Relaxed structures from a DFT study of Nb on Rh's site at the antiphase boundary on (110) in RhAl (Pm-3m)

They can include metastable forms and reference structures, such as a clean host or a free molecule. Learned potentials proposed many of the starting structures, and made any amorphous part.

A guest at one site (Al66NbRh65, net moment 0.6 μB), relaxed in r2SCAN:
132
Lattice="0 8.4251 0 -8.9361 0 0 -1.4894 0.828 23.3657" pbc="T T T"
Rh -8.934 1.672 0.917
Rh -5.955 1.672 0.917
Rh -2.976 1.672 0.918
Al -7.444 3.778 0.92
Al -4.466 3.779 0.919
Al -1.486 3.779 0.918
Rh -8.933 5.885 0.919
Rh -5.955 5.885 0.919
Rh -2.976 5.885 0.916
Al -7.444 7.99 0.922
Al -4.466 7.99 0.922
Al -1.486 7.99 0.921
Al -7.444 1.676 3.027
Al -4.467 1.675 3.026
Al -1.486 1.675 3.025
Rh -8.934 3.783 3.014
Rh -5.955 3.783 3.014
Rh -2.976 3.784 3.011
Al -7.445 5.889 3.029
Al -4.465 5.89 3.027
Al -1.488 5.89 3.027
Rh -8.933 7.995 3.019
Rh -5.956 7.996 3.018
Rh -2.976 7.994 3.015
Rh -8.936 1.683 5.109
Rh -5.955 1.683 5.109
Rh -2.977 1.674 5.104
Al -7.445 3.784 5.13
Al -4.457 3.784 5.124
Al -1.498 3.784 5.124
Rh -8.935 5.89 5.115
Rh -5.956 5.89 5.114
Rh -2.977 5.895 5.114
Al -7.445 8 5.139
Al -4.47 7.997 5.135
Al -1.485 7.997 5.136
Rh -8.95 3.767 7.185
Rh -5.942 3.768 7.185
Rh -2.979 3.773 7.195
Rh -8.939 8.013 7.201
Rh -5.952 8.012 7.201
Rh -2.978 7.994 7.2
Al -7.444 1.669 7.254
Al -4.455 1.673 7.256
Al -1.5 1.673 7.255
Al -7.445 5.906 7.251
Al -4.46 5.886 7.258
Al -1.494 5.886 7.257
Al -7.447 3.874 9.225
Rh -2.976 1.606 9.303
Rh -2.975 5.783 9.3
Rh -8.952 5.863 9.278
Rh -5.938 5.861 9.279
Rh -8.901 1.644 9.357
Rh -5.987 1.642 9.358
Al -4.477 3.732 9.391
Al -1.479 3.732 9.39
Al -7.446 7.949 9.402
Al -4.436 7.926 9.371
Al -1.52 7.927 9.371
Nb -7.446 2.376 11.462
Al -2.974 0.457 11.614
Al -2.974 4.596 11.61
Al -8.92 4.711 11.593
Al -5.963 4.709 11.594
Al -9.07 8.712 11.649
Rh -4.544 2.557 11.7
Rh -1.405 2.557 11.701
Rh -4.424 6.736 11.706
Rh -1.528 6.737 11.707
Rh -7.443 6.791 11.701
Al -5.814 8.714 11.65
Al -2.975 2.489 13.712
Al -8.93 6.697 13.737
Al -5.955 6.697 13.737
Al -8.955 2.496 13.8
Al -5.929 2.496 13.799
Rh -7.442 4.567 13.775
Rh -4.459 4.585 13.791
Rh -1.487 4.584 13.792
Al -2.975 6.692 13.754
Rh -7.441 8.848 13.777
Rh -4.448 8.808 13.815
Rh -1.499 8.808 13.815
Rh -7.442 2.482 15.898
Rh -4.456 2.483 15.898
Rh -1.49 2.483 15.9
Al -8.928 4.592 15.857
Al -5.956 4.592 15.856
Al -2.974 4.589 15.858
Rh -7.442 6.698 15.875
Rh -4.468 6.691 15.881
Rh -1.481 6.692 15.882
Al -8.926 8.801 15.861
Al -5.958 8.801 15.861
Al -2.974 8.8 15.878
Al -8.933 2.487 17.975
Al -5.952 2.486 17.975
Al -2.975 2.487 17.982
Rh -7.443 4.592 17.979
Rh -4.464 4.594 17.982
Rh -1.485 4.594 17.982
Al -8.93 6.698 17.97
Al -5.955 6.698 17.97
Al -2.975 6.697 17.97
Rh -7.443 8.804 17.983
Rh -4.465 8.801 17.984
Rh -1.484 8.801 17.984
Rh -7.443 2.49 20.082
Rh -4.465 2.49 20.082
Rh -1.485 2.489 20.082
Al -8.932 4.597 20.076
Al -5.954 4.597 20.077
Al -2.975 4.597 20.077
Rh -7.443 6.702 20.08
Rh -4.465 6.702 20.081
Rh -1.486 6.702 20.08
Al -8.932 8.808 20.079
Al -5.954 8.809 20.079
Al -2.975 8.808 20.079
Al -8.933 2.495 22.183
Al -5.955 2.495 22.183
Al -2.975 2.495 22.183
Rh -7.444 4.602 22.182
Rh -4.465 4.601 22.182
Rh -1.486 4.601 22.181
Al -8.933 6.707 22.182
Al -5.955 6.707 22.182
Al -2.975 6.707 22.182
Rh -7.444 8.813 22.183
Rh -4.465 8.815 22.183
Rh -1.486 8.813 22.182

A guest at one site (Al66NbRh65, net moment 2.3 μB), relaxed in r2SCAN:
132
Lattice="0 8.4251 0 -8.9361 0 0 -1.4894 0.828 23.3657" pbc="T T T"
Rh -8.933 1.666 0.92
Rh -5.954 1.666 0.921
Rh -2.976 1.666 0.92
Al -7.444 3.772 0.925
Al -4.465 3.772 0.925
Al -1.486 3.772 0.924
Rh -8.933 5.879 0.92
Rh -5.954 5.879 0.921
Rh -2.976 5.879 0.921
Al -7.444 7.985 0.925
Al -4.465 7.985 0.925
Al -1.486 7.985 0.924
Al -7.444 1.666 3.029
Al -4.465 1.666 3.028
Al -1.486 1.666 3.028
Rh -8.933 3.774 3.015
Rh -5.954 3.774 3.015
Rh -2.976 3.773 3.015
Al -7.444 5.878 3.03
Al -4.466 5.878 3.03
Al -1.486 5.878 3.03
Rh -8.934 7.985 3.015
Rh -5.955 7.985 3.015
Rh -2.976 7.986 3.015
Rh -8.935 1.666 5.105
Rh -5.954 1.665 5.105
Rh -2.977 1.665 5.107
Al -7.444 3.771 5.135
Al -4.465 3.771 5.135
Al -1.487 3.771 5.134
Rh -8.933 5.877 5.109
Rh -5.956 5.878 5.108
Rh -2.976 5.877 5.108
Al -7.444 7.982 5.133
Al -4.467 7.981 5.133
Al -1.485 7.981 5.133
Al -7.443 1.655 7.244
Rh -8.935 3.762 7.188
Rh -5.954 3.762 7.188
Rh -2.976 3.763 7.191
Rh -8.933 7.973 7.186
Rh -5.955 7.972 7.186
Rh -2.977 7.971 7.186
Al -4.458 1.655 7.252
Al -1.493 1.654 7.252
Al -7.444 5.866 7.266
Al -4.466 5.865 7.259
Al -1.485 5.865 7.259
Rh -8.935 1.595 9.264
Rh -5.95 1.594 9.263
Rh -2.975 1.581 9.293
Rh -8.942 5.799 9.297
Rh -5.945 5.798 9.297
Rh -2.975 5.792 9.293
Al -7.444 3.713 9.366
Al -4.465 3.704 9.375
Al -1.488 3.705 9.375
Al -7.444 7.91 9.367
Al -4.454 7.913 9.354
Al -1.5 7.913 9.353
Al -9.004 0.484 11.488
Al -5.887 0.484 11.491
Al -2.976 0.462 11.619
Al -8.93 4.671 11.597
Al -5.956 4.67 11.598
Al -2.976 4.684 11.599
Rh -7.446 2.576 11.696
Rh -4.452 2.596 11.68
Rh -1.502 2.598 11.68
Rh -7.443 6.807 11.718
Rh -4.472 6.799 11.681
Rh -1.483 6.799 11.68
Al -2.976 2.476 13.728
Al -8.983 2.574 13.727
Al -5.906 2.572 13.728
Al -9.003 6.628 13.749
Al -2.976 6.744 13.723
Nb -7.445 8.794 13.708
Rh -7.443 4.613 13.795
Rh -4.438 4.607 13.802
Rh -1.513 4.608 13.803
Al -5.884 6.629 13.75
Rh -4.479 8.821 13.802
Rh -1.472 8.822 13.8
Rh -7.443 2.493 15.889
Rh -4.456 2.496 15.895
Rh -1.493 2.496 15.896
Al -8.925 4.599 15.874
Al -5.962 4.599 15.873
Al -2.975 4.599 15.876
Rh -7.443 6.705 15.894
Rh -4.452 6.7 15.901
Rh -1.497 6.7 15.901
Al -8.965 8.813 15.919
Al -5.92 8.813 15.921
Al -2.976 8.813 15.851
Al -8.928 2.496 17.974
Al -5.959 2.496 17.973
Al -2.975 2.493 17.978
Rh -7.443 4.599 18.005
Rh -4.466 4.596 17.992
Rh -1.485 4.596 17.993
Al -8.929 6.701 17.976
Al -5.958 6.701 17.976
Al -2.975 6.702 17.983
Rh -7.443 8.81 18.001
Rh -4.458 8.81 18
Rh -1.492 8.81 18
Rh -7.443 2.491 20.091
Rh -4.465 2.493 20.088
Rh -1.486 2.492 20.088
Al -8.932 4.598 20.087
Al -5.955 4.599 20.087
Al -2.976 4.598 20.084
Rh -7.444 6.706 20.092
Rh -4.465 6.703 20.089
Rh -1.486 6.703 20.089
Al -8.933 8.811 20.087
Al -5.954 8.811 20.086
Al -2.975 8.811 20.093
Al -8.933 2.493 22.187
Al -5.955 2.493 22.187
Al -2.975 2.493 22.187
Rh -7.444 4.599 22.19
Rh -4.465 4.599 22.188
Rh -1.487 4.599 22.188
Al -8.933 6.706 22.188
Al -5.955 6.706 22.188
Al -2.976 6.705 22.188
Rh -7.443 8.812 22.189
Rh -4.465 8.812 22.189
Rh -1.486 8.812 22.188

A guest at one site (Al66NbRh65, net moment 2.4 μB), relaxed in r2SCAN:
132
Lattice="0 8.4251 0 -8.9361 0 0 -1.4894 0.828 23.3657" pbc="T T T"
Rh -8.933 1.667 0.927
Rh -5.955 1.667 0.927
Rh -2.976 1.666 0.927
Al -7.444 3.772 0.929
Al -4.466 3.772 0.929
Al -1.487 3.772 0.929
Rh -8.934 5.879 0.926
Rh -5.955 5.879 0.929
Rh -2.976 5.879 0.926
Al -7.444 7.985 0.93
Al -4.466 7.985 0.93
Al -1.487 7.984 0.929
Al -7.444 1.665 3.035
Al -4.466 1.665 3.035
Al -1.487 1.665 3.035
Rh -8.934 3.773 3.02
Rh -5.955 3.772 3.021
Rh -2.976 3.772 3.02
Al -7.445 5.878 3.035
Al -4.466 5.878 3.035
Al -1.486 5.878 3.035
Rh -8.934 7.985 3.02
Rh -5.955 7.986 3.021
Rh -2.976 7.985 3.02
Rh -8.934 1.663 5.112
Rh -5.956 1.663 5.112
Rh -2.977 1.664 5.112
Al -7.445 3.768 5.14
Al -4.466 3.768 5.14
Al -1.487 3.768 5.14
Rh -8.934 5.876 5.112
Rh -5.956 5.876 5.113
Rh -2.977 5.876 5.111
Al -7.445 7.981 5.141
Al -4.466 7.981 5.14
Al -1.487 7.98 5.14
Rh -8.934 3.757 7.192
Rh -5.955 3.757 7.192
Rh -2.977 3.759 7.192
Rh -8.934 7.97 7.193
Rh -5.955 7.97 7.193
Rh -2.976 7.97 7.191
Al -7.444 1.65 7.263
Al -4.466 1.65 7.263
Al -1.486 1.651 7.262
Al -7.444 5.863 7.265
Al -4.464 5.864 7.261
Al -1.487 5.864 7.261
Rh -8.932 1.577 9.291
Rh -5.955 1.577 9.29
Rh -2.974 1.574 9.289
Rh -8.937 5.788 9.29
Rh -5.948 5.788 9.29
Rh -2.975 5.793 9.291
Al -7.444 3.703 9.374
Al -4.464 3.701 9.37
Al -1.489 3.701 9.37
Al -7.444 7.911 9.372
Al -4.467 7.913 9.375
Al -1.486 7.913 9.376
Al -8.925 0.458 11.596
Al -5.961 0.457 11.595
Al -2.975 0.455 11.594
Al -8.93 4.676 11.597
Al -5.955 4.676 11.596
Al -2.975 4.682 11.592
Rh -7.444 2.587 11.657
Rh -4.445 2.584 11.66
Rh -1.508 2.584 11.659
Rh -7.445 6.787 11.662
Rh -4.469 6.798 11.677
Rh -1.484 6.798 11.676
Al -8.983 2.515 13.639
Al -5.904 2.515 13.641
Al -2.975 2.511 13.731
Al -8.923 6.724 13.705
Al -5.964 6.724 13.704
Al -2.976 6.725 13.709
Rh -7.443 4.625 13.782
Rh -4.453 4.626 13.777
Rh -1.497 4.626 13.777
Rh -7.443 8.824 13.786
Rh -4.456 8.821 13.78
Rh -1.494 8.821 13.78
Nb -7.443 2.49 15.847
Rh -4.468 2.495 15.882
Rh -1.482 2.495 15.881
Al -2.975 4.576 15.852
Al -8.977 4.67 15.852
Al -5.909 4.67 15.852
Rh -7.443 6.71 15.879
Rh -4.443 6.707 15.882
Rh -1.507 6.707 15.883
Al -8.983 8.746 15.858
Al -5.903 8.746 15.858
Al -2.975 8.842 15.853
Al -8.972 2.494 18.031
Al -5.914 2.494 18.033
Al -2.975 2.494 17.956
Rh -7.443 4.61 17.997
Rh -4.456 4.606 17.994
Rh -1.494 4.606 17.994
Al -8.923 6.706 17.983
Al -5.963 6.706 17.983
Al -2.975 6.705 17.98
Rh -7.443 8.803 17.999
Rh -4.455 8.804 17.996
Rh -1.495 8.804 17.997
Rh -7.443 2.493 20.105
Rh -4.456 2.493 20.1
Rh -1.493 2.493 20.1
Al -8.928 4.604 20.085
Al -5.959 4.604 20.084
Al -2.975 4.602 20.086
Rh -7.444 6.706 20.111
Rh -4.465 6.705 20.093
Rh -1.486 6.705 20.093
Al -8.928 8.808 20.086
Al -5.959 8.808 20.085
Al -2.975 8.808 20.088
Al -8.933 2.494 22.194
Al -5.955 2.494 22.194
Al -2.976 2.494 22.201
Rh -7.444 4.599 22.196
Rh -4.465 4.6 22.192
Rh -1.486 4.6 22.192
Al -8.933 6.706 22.195
Al -5.954 6.706 22.195
Al -2.976 6.706 22.191
Rh -7.444 8.813 22.197
Rh -4.465 8.812 22.193
Rh -1.487 8.812 22.193

A guest at one site (Al66NbRh65, net moment 2.3 μB), relaxed in r2SCAN:
132
Lattice="0 8.4251 0 -8.9361 0 0 -1.4894 0.828 23.3657" pbc="T T T"
Rh -8.942 1.666 0.942
Rh -5.955 1.666 0.946
Rh -2.967 1.666 0.942
Al -7.44 3.777 0.934
Al -4.47 3.776 0.933
Al -1.487 3.776 0.935
Rh -8.933 5.879 0.935
Rh -2.977 5.879 0.935
Al -7.44 7.98 0.934
Al -4.47 7.98 0.933
Al -1.487 7.981 0.935
Rh -5.955 5.879 0.954
Al -7.444 1.665 3.046
Al -4.467 1.665 3.046
Rh -8.934 3.772 3.029
Rh -5.955 3.772 3.034
Rh -2.976 3.772 3.03
Al -7.445 5.877 3.047
Al -4.466 5.877 3.047
Al -1.487 5.877 3.043
Rh -8.934 7.984 3.03
Rh -5.955 7.985 3.034
Rh -2.976 7.984 3.03
Al -1.487 1.665 3.053
Rh -8.934 1.663 5.123
Rh -5.956 1.663 5.124
Rh -2.978 1.663 5.123
Al -1.487 3.768 5.15
Rh -8.935 5.875 5.122
Rh -5.956 5.875 5.125
Rh -2.977 5.875 5.123
Al -1.487 7.98 5.15
Al -7.445 3.768 5.15
Al -4.467 3.767 5.15
Al -7.444 7.98 5.151
Al -4.467 7.98 5.15
Rh -8.934 3.757 7.203
Rh -5.955 3.757 7.204
Rh -2.977 3.757 7.203
Rh -8.934 7.969 7.203
Rh -5.955 7.97 7.204
Rh -2.977 7.969 7.203
Al -7.444 1.65 7.275
Al -4.466 1.65 7.274
Al -1.487 1.65 7.273
Al -7.444 5.862 7.274
Al -4.466 5.862 7.274
Al -1.486 5.862 7.274
Rh -8.934 1.576 9.301
Rh -5.952 1.576 9.302
Rh -2.974 1.576 9.301
Rh -8.932 5.789 9.302
Rh -5.953 5.789 9.302
Rh -2.975 5.788 9.301
Al -7.444 3.699 9.384
Al -4.466 3.699 9.384
Al -1.487 3.7 9.384
Al -7.445 7.913 9.384
Al -4.466 7.911 9.385
Al -1.487 7.911 9.385
Al -8.932 0.461 11.6
Al -5.954 0.46 11.601
Al -2.975 0.461 11.601
Al -8.931 4.674 11.601
Al -5.955 4.674 11.601
Al -2.975 4.674 11.601
Rh -7.444 2.582 11.679
Rh -4.467 2.584 11.681
Rh -1.486 2.585 11.68
Rh -7.445 6.797 11.679
Rh -4.464 6.796 11.684
Rh -1.488 6.796 11.683
Al -8.932 2.51 13.71
Al -5.955 2.51 13.71
Al -2.975 2.51 13.703
Al -8.932 6.723 13.71
Al -5.955 6.723 13.709
Al -2.975 6.723 13.714
Rh -7.443 4.613 13.776
Rh -4.464 4.616 13.783
Rh -1.485 4.616 13.783
Rh -7.443 8.83 13.777
Rh -4.464 8.828 13.783
Rh -1.485 8.828 13.782
Al -8.926 4.61 15.839
Al -5.959 4.61 15.839
Al -2.974 4.609 15.838
Rh -7.442 6.709 15.844
Al -8.926 8.813 15.84
Al -5.959 8.813 15.839
Al -2.974 8.814 15.838
Rh -7.442 2.497 15.852
Rh -4.454 2.497 15.855
Rh -1.495 2.497 15.856
Rh -4.463 6.71 15.863
Rh -1.485 6.71 15.864
Al -8.974 2.495 17.892
Al -5.912 2.495 17.893
Al -8.922 6.707 17.941
Al -5.964 6.708 17.94
Al -2.975 6.708 17.947
Al -2.974 2.495 17.968
Rh -7.442 4.611 17.956
Rh -4.455 4.609 17.959
Rh -1.494 4.609 17.96
Rh -7.443 8.802 17.957
Rh -4.455 8.804 17.96
Rh -1.494 8.804 17.96
Nb -7.443 2.494 20.076
Rh -4.461 2.493 20.076
Rh -1.49 2.493 20.076
Al -2.975 4.576 20.072
Al -8.977 4.662 20.073
Al -5.91 4.662 20.072
Rh -7.443 6.706 20.076
Rh -4.446 6.706 20.076
Rh -1.504 6.706 20.076
Al -8.976 8.751 20.073
Al -5.911 8.751 20.073
Al -2.975 8.837 20.072
Al -8.976 2.494 22.25
Al -2.976 2.494 22.173
Rh -7.445 4.614 22.202
Rh -4.456 4.609 22.197
Rh -1.496 4.609 22.198
Al -8.924 6.706 22.2
Al -5.964 6.706 22.2
Al -2.976 6.706 22.195
Rh -7.445 8.799 22.203
Rh -4.456 8.804 22.197
Rh -1.496 8.804 22.198
Al -5.912 2.494 22.251

A guest at one site (Al66NbRh65, net moment 2.3 μB), relaxed in r2SCAN:
132
Lattice="0 8.4251 0 -8.9361 0 0 -1.4894 0.828 23.3657" pbc="T T T"
Rh -8.943 1.675 0.936
Rh -5.955 1.679 0.94
Rh -2.967 1.675 0.936
Al -7.435 3.772 0.943
Al -4.475 3.772 0.942
Al -1.487 3.772 0.937
Rh -8.943 5.87 0.936
Rh -5.956 5.867 0.94
Rh -2.967 5.87 0.936
Al -1.487 7.985 0.915
Al -7.486 7.985 0.99
Al -4.423 7.985 0.991
Al -7.44 1.67 3.044
Al -4.471 1.67 3.044
Al -1.487 1.669 3.046
Rh -8.934 3.772 3.034
Rh -2.977 3.772 3.034
Al -7.44 5.873 3.044
Al -4.471 5.873 3.044
Al -1.487 5.873 3.046
Rh -8.943 7.985 3.041
Rh -5.955 7.985 3.045
Rh -2.967 7.985 3.041
Rh -5.955 3.772 3.053
Rh -8.935 1.663 5.126
Rh -5.956 1.662 5.131
Rh -2.977 1.663 5.127
Rh -8.935 5.875 5.127
Rh -5.956 5.877 5.131
Rh -2.977 5.875 5.127
Al -7.445 3.768 5.157
Al -4.466 3.768 5.157
Al -1.487 3.767 5.153
Al -7.444 7.98 5.157
Al -4.467 7.98 5.157
Al -1.488 7.98 5.163
Rh -8.935 3.757 7.208
Rh -5.956 3.757 7.21
Rh -2.977 3.757 7.208
Rh -8.934 7.97 7.209
Rh -5.955 7.97 7.211
Rh -2.977 7.969 7.209
Al -7.444 1.65 7.278
Al -4.466 1.65 7.278
Al -1.487 1.65 7.278
Al -7.443 5.862 7.279
Al -4.466 5.862 7.278
Al -1.487 5.862 7.277
Rh -8.932 1.576 9.306
Rh -5.954 1.577 9.308
Rh -2.975 1.576 9.307
Rh -8.933 5.788 9.306
Rh -5.953 5.789 9.308
Rh -2.975 5.788 9.307
Al -7.445 3.699 9.389
Al -4.466 3.698 9.39
Al -1.487 3.698 9.389
Al -7.444 7.911 9.391
Al -4.466 7.911 9.391
Al -1.487 7.911 9.39
Al -8.932 0.461 11.604
Al -5.954 0.461 11.604
Al -2.975 0.461 11.605
Al -8.932 4.674 11.605
Al -5.953 4.673 11.605
Al -2.975 4.674 11.605
Rh -7.445 2.584 11.687
Rh -4.465 2.584 11.688
Rh -1.487 2.585 11.688
Rh -7.445 6.796 11.687
Rh -4.466 6.796 11.688
Rh -1.487 6.797 11.688
Al -8.932 2.51 13.716
Al -5.955 2.51 13.716
Al -2.975 2.51 13.717
Al -8.932 6.723 13.716
Al -5.955 6.723 13.716
Al -2.975 6.722 13.717
Rh -7.443 4.616 13.784
Rh -4.463 4.616 13.787
Rh -1.485 4.615 13.787
Rh -7.443 8.828 13.784
Rh -4.465 8.828 13.786
Rh -1.485 8.828 13.785
Al -8.932 4.605 15.837
Al -5.954 4.605 15.837
Al -2.975 4.605 15.841
Al -8.931 8.818 15.838
Al -5.954 8.818 15.838
Al -2.975 8.818 15.831
Rh -7.442 2.496 15.863
Rh -4.464 2.497 15.868
Rh -1.485 2.497 15.868
Rh -7.442 6.71 15.863
Rh -4.463 6.709 15.868
Rh -1.485 6.709 15.868
Al -2.975 2.499 17.949
Rh -7.443 4.6 17.941
Al -2.975 6.703 17.949
Rh -7.443 8.813 17.95
Al -8.927 2.499 17.95
Al -5.959 2.5 17.95
Rh -4.465 4.6 17.96
Rh -1.485 4.6 17.96
Al -8.927 6.703 17.951
Al -5.959 6.703 17.95
Rh -4.455 8.813 17.953
Rh -1.495 8.813 17.953
Al -8.975 8.812 20.003
Al -5.912 8.813 20.004
Rh -7.443 2.505 20.054
Rh -4.455 2.502 20.059
Rh -1.495 2.502 20.059
Al -8.923 4.6 20.052
Al -5.964 4.6 20.052
Al -2.975 4.6 20.057
Rh -7.443 6.693 20.055
Rh -4.455 6.697 20.059
Rh -1.495 6.697 20.059
Al -2.975 8.813 20.079
Al -2.976 2.47 22.18
Al -8.976 2.555 22.18
Al -5.911 2.555 22.18
Rh -7.444 4.6 22.18
Rh -4.447 4.6 22.18
Rh -1.505 4.6 22.18
Al -8.977 6.646 22.18
Al -5.911 6.646 22.18
Al -2.976 6.731 22.18
Nb -7.444 8.813 22.18
Rh -4.46 8.813 22.18
Rh -1.491 8.813 22.18
